Monoclinic Sr4MgZnSb4 from first principles

Sr4MgZnSb4 was built from Sr2MgSb2 (Cmc21; itself a constructed crystal) by replacing 50% of the Mg by Zn in an ordered pattern.

How was it computed?
Structure relaxed by PBEsol in the program VASP. Also run on that structure: the hybrid HSE06 (VASP). Relaxed separately: the machine-learned potential PET-MAD-S 1.6+D3(BJ).

Computing times, on virtual CPUs of a shared Intel Xeon server
Method | k-points | One run
PBEsol (VASP) | 5×3×5 | not given
r2SCAN (GPAW) | 5×3×5 | 24 min on 8 CPUs
HSE06 (VASP) | 3×2×3 | not given
DD-PBE0 (VASP) | 3×2×3 | not given
PET-MAD-S 1.6+D3(BJ) | n/a | under 1 s on 1 CPU
One run is the wall time to compute the 10-atom cell from scratch, at fixed geometry with those k-points, plus any analysis of its bands, orbitals and charges, which differs between methods. One run of DD-PBE0 (VASP) leaves out the run for its permittivity.

Spin-orbit coupling is left out of the properties listed below, though the crystal holds Sb.

Where are the atoms?
The crystal is monoclinic (Cm). Its primitive cell in JSON:
{"lattice_angstrom": [[4.6928, 0.0, 0.0], [0.0, 0.0841, 7.8261], [2.3464, -8.7549, -0.0936]], "species": ["Zn", "Mg", "Sr", "Sr", "Sr", "Sr", "Sb", "Sb", "Sb", "Sb"], "fractional": [[0.4099, 0.6543, 0.1802], [0.5931, 0.1579, 0.8138], [0.0238, 0.5052, 0.9524], [0.9704, 0.0018, 0.0591], [0.2051, 0.8218, 0.5898], [0.7949, 0.3303, 0.4101], [0.1712, 0.2427, 0.6576], [0.8344, 0.7391, 0.3312], [0.433, 0.2957, 0.134], [0.5641, 0.7869, 0.8718]]}

What is known of its stability?
At 0 K, PBEsol finds no imaginary vibration at the zone centre. Its PBEsol energy of mixing from Sr2MgSb2 and Sr2ZnSb2 in the Cmc21 structure is +4 meV/atom.

What does the calculation predict?
Property | PBEsol | HSE06 | PET-MAD-S 1.6+D3(BJ)
Band gap (eV) | 0.56 | 1.09 | n/a
Formation energy (eV/atom) | −0.874 | n/a | −1.082
Volume per atom (Å³) | 32.15 | n/a | 32.27
Bulk modulus (GPa) | 35 | n/a | 35

In PBEsol the gap is indirect; the valence edge is mainly Sb p.